Relaxed surfaces of Pd7Fe2 (C2/m)

Miller indices refer to the conventional cell with roughly a = 11.9 Å, b = 4.0 Å, c = 5.9 Å, beta = 109.7°. A slab's termination, or an adsorbate's site, needn't be the most stable one. Unless it was free, the lattice is the bulk crystal's, which may come from another functional.

A (31-2) slab (10 Fe and 35 Pd atoms, net moment 45.5 μB), relaxed in r2SCAN:
45
Lattice="7.1271 0 0 1.6699 8.2022 0 0 0 23.3854" pbc="T T F"
Pd 7.053 0.035 7.2
Pd 2.473 0.957 7.246
Pd 5.062 1.848 7.201
Pd 2.913 3.678 7.237
Pd 5.752 4.567 7.205
Pd 3.585 6.376 7.237
Pd 6.226 7.275 7.263
Fe 7.622 2.661 7.407
Fe 8.151 5.551 7.403
Fe 5.526 0.383 9.328
Pd 6.022 3.069 9.409
Pd 1.422 3.993 9.445
Fe 6.572 5.741 9.407
Pd 0.899 1.236 9.479
Pd 4.036 4.882 9.483
Pd 1.952 6.72 9.454
Pd 4.709 7.62 9.506
Pd 3.541 2.101 9.581
Pd 6.276 1.548 11.607
Pd 6.937 4.292 11.636
Pd 7.446 7.053 11.569
Fe 3.804 0.574 11.73
Fe 4.432 3.444 11.656
Pd 4.953 6.11 11.693
Pd 2.969 7.928 11.75
Pd 1.96 2.47 11.779
Pd 2.46 5.167 11.816
Pd 4.695 1.917 13.804
Pd 6.814 0.025 13.94
Pd 7.337 2.782 13.907
Pd 5.197 4.6 13.879
Pd 7.954 5.5 13.931
Pd 5.87 7.338 13.902
Pd 2.214 0.949 13.976
Fe 3.334 6.479 13.978
Fe 2.71 3.635 14.058
Fe 0.614 1.357 15.978
Fe 1.755 6.669 15.982
Pd 5.323 0.34 16.148
Pd 5.763 3.061 16.139
Pd 3.679 4.945 16.123
Pd 6.321 5.844 16.148
Pd 3.174 2.17 16.184
Pd 1.183 3.983 16.185
Pd 4.154 7.653 16.181

A (311) slab (10 Fe and 35 Pd atoms, net moment 45.5 μB), relaxed in r2SCAN:
45
Lattice="7.1113 0 0 1.6262 8.2109 0 0 0 23.4058" pbc="T T F"
Pd 6.727 0.122 7.216
Pd 2.13 1.023 7.196
Pd 5.107 4.707 7.219
Pd 7.929 5.545 7.205
Pd 4.668 1.974 7.277
Pd 7.302 2.882 7.283
Pd 5.756 7.399 7.264
Fe 2.657 3.713 7.421
Fe 3.269 6.588 7.406
Fe 0.585 1.293 9.338
Fe 1.093 4.155 9.433
Pd 3.612 4.989 9.449
Pd 1.638 6.815 9.411
Pd 3.031 2.273 9.464
Pd 5.763 3.133 9.516
Pd 6.223 5.897 9.482
Pd 4.177 7.77 9.498
Pd 5.205 0.464 9.606
Pd 1.404 2.58 11.579
Pd 2.447 8.127 11.605
Fe 6.025 1.769 11.748
Pd 4.054 3.492 11.742
Pd 6.581 4.426 11.703
Pd 1.996 5.36 11.664
Fe 7.136 7.083 11.658
Pd 3.603 0.726 11.8
Pd 4.646 6.273 11.827
Pd 6.33 0.178 13.8
Pd 1.873 1.082 13.908
Pd 6.938 2.956 13.924
Pd 7.398 5.72 13.89
Pd 3.018 6.58 13.942
Pd 4.412 2.038 13.995
Pd 2.438 3.863 13.957
Fe 4.957 4.697 13.973
Fe 5.465 7.56 14.068
Fe 2.781 2.265 15.999
Fe 3.393 5.139 15.985
Pd 0.294 1.454 16.142
Pd 5.859 5.971 16.123
Pd 1.382 6.879 16.128
Pd 4.808 0.52 16.19
Pd 5.233 3.308 16.201
Pd 0.943 4.146 16.187
Pd 3.92 7.829 16.21

A (001) slab (4 Fe and 14 Pd atoms, net moment 18.2 μB), relaxed in r2SCAN:
18
Lattice="3.9363 0 0 1.9682 5.933 0 0 0 23.5548" pbc="T T F"
Pd 1.968 1.963 7.141
Pd 3.936 4.012 7.282
Pd 1.968 5.861 7.293
Fe 1.968 0.098 8.972
Pd 3.936 1.981 8.978
Fe 1.968 3.822 8.97
Pd 3.936 3.998 10.748
Pd 1.968 5.883 10.729
Pd 1.968 1.947 10.835
Pd 1.968 3.958 12.72
Pd 1.968 0.021 12.826
Pd 3.936 1.907 12.806
Fe 1.968 2.083 14.585
Pd 3.936 3.923 14.577
Fe 1.968 5.807 14.583
Pd 1.968 0.044 16.262
Pd 3.936 1.893 16.273
Pd 1.968 3.942 16.414

A (010) slab (12 Fe and 42 Pd atoms, net moment 55.3 μB), relaxed in r2SCAN:
54
Lattice="5.9225 0 0 1.979 11.1916 0 0 0 24.1209" pbc="T T F"
Pd 0 0 7.131
Pd 2.278 5.011 7.126
Pd 5.624 6.18 7.126
Pd 3.613 1.429 7.166
Pd 0.908 2.56 7.167
Pd 6.994 8.631 7.167
Pd 4.288 9.763 7.166
Fe 4.589 3.822 7.28
Fe 3.313 7.369 7.28
Pd 1.761 0.653 9.059
Fe 5.307 1.735 9.07
Pd 2.937 3.136 9.123
Pd 6.297 4.301 9.142
Pd 3.951 5.596 9.137
Pd 1.605 6.891 9.142
Pd 4.965 8.055 9.123
Fe 2.594 9.456 9.07
Pd 6.141 10.539 9.059
Pd 0 0 11.014
Pd 3.602 1.333 11.054
Pd 0.968 2.483 11.078
Fe 4.586 3.81 11.08
Pd 2.227 4.972 11.121
Pd 5.674 6.219 11.121
Fe 3.315 7.382 11.08
Pd 6.934 8.709 11.078
Pd 4.3 9.858 11.054
Pd 1.723 0.624 13
Fe 5.287 1.786 13.041
Pd 2.983 3.113 13.043
Pd 4.919 8.079 13.043
Fe 2.614 9.405 13.041
Pd 6.178 10.568 13
Pd 6.271 4.263 13.067
Pd 3.951 5.596 13.107
Pd 1.63 6.929 13.067
Pd 0 0 14.984
Pd 3.577 1.295 14.979
Pd 1.014 2.459 14.998
Pd 6.887 8.732 14.998
Pd 4.325 9.897 14.979
Fe 4.566 3.861 15.05
Pd 2.19 4.943 15.062
Pd 5.712 6.248 15.062
Fe 3.336 7.331 15.05
Fe 5.284 1.773 16.841
Fe 2.617 9.418 16.841
Pd 1.673 0.585 16.995
Pd 3.043 3.036 16.953
Pd 6.26 4.167 16.955
Pd 3.951 5.596 16.99
Pd 1.642 7.025 16.955
Pd 4.859 8.156 16.953
Pd 6.229 10.607 16.995

A (311) slab with O added as an adsorbate (8 Fe, 1 O and 28 Pd atoms, net moment 35.5 μB), relaxed in RPBE with the first 18 atoms held:
37
Lattice="7.2566 0 0 1.6304 8.3217 0 0 0 21.2794" pbc="T T F"
Pd 2.251 1.022 5.927
Pd 6.949 0.102 5.979
Pd 4.848 1.984 6.012
Pd 7.535 2.904 6.046
Pd 5.285 4.749 5.951
Pd 8.157 5.605 5.968
Pd 5.93 7.476 6.001
Fe 2.792 3.754 6.15
Fe 3.386 6.654 6.167
Fe 0.683 1.286 8.146
Pd 3.176 2.287 8.21
Fe 1.209 4.186 8.223
Pd 3.755 5.032 8.207
Pd 1.744 6.891 8.234
Pd 5.973 3.151 8.313
Pd 6.433 5.953 8.271
Pd 4.325 7.858 8.258
Pd 5.405 0.445 8.392
Pd 1.521 2.59 10.374
Pd 4.235 3.506 10.543
Pd 6.806 4.469 10.536
Pd 2.135 5.399 10.494
Fe 7.373 7.148 10.487
Pd 2.592 8.207 10.466
Pd 3.769 0.726 10.611
Fe 6.226 1.766 10.621
Pd 4.808 6.341 10.608
Pd 6.555 0.149 12.669
Fe 5.153 4.717 12.724
Pd 2.011 1.089 12.761
Pd 7.178 2.937 12.778
Pd 2.551 3.862 12.757
Pd 7.684 5.774 12.751
Fe 5.656 7.627 12.806
Pd 4.616 2.037 12.876
Pd 3.064 6.654 12.898
O 4.994 6.216 13.851

A (311) slab (8 Fe and 28 Pd atoms, net moment 35.3 μB), relaxed in RPBE with the first 18 atoms held:
36
Lattice="7.2566 0 0 1.6304 8.3217 0 0 0 21.2794" pbc="T T F"
Pd 2.251 1.022 5.927
Pd 6.949 0.102 5.979
Pd 4.848 1.984 6.012
Pd 7.535 2.904 6.046
Pd 5.285 4.749 5.951
Pd 8.157 5.605 5.968
Pd 5.93 7.476 6.001
Fe 2.792 3.754 6.15
Fe 3.386 6.654 6.167
Fe 0.683 1.286 8.146
Pd 3.176 2.287 8.21
Fe 1.209 4.186 8.223
Pd 3.755 5.032 8.207
Pd 1.744 6.891 8.234
Pd 5.973 3.151 8.313
Pd 6.433 5.953 8.271
Pd 4.325 7.858 8.258
Pd 5.405 0.445 8.392
Pd 1.536 2.59 10.392
Pd 4.247 3.497 10.525
Pd 6.827 4.465 10.548
Pd 2.138 5.404 10.513
Pd 2.6 8.204 10.471
Pd 3.765 0.746 10.572
Fe 6.26 1.748 10.638
Pd 4.815 6.324 10.575
Fe 7.362 7.171 10.562
Fe 5.187 4.7 12.618
Fe 5.781 7.601 12.636
Pd 6.663 0.129 12.741
Pd 2.094 1.05 12.77
Pd 7.246 2.932 12.805
Pd 2.642 3.876 12.782
Pd 7.67 5.75 12.818
Pd 3.286 6.605 12.832
Pd 4.691 2.009 12.858
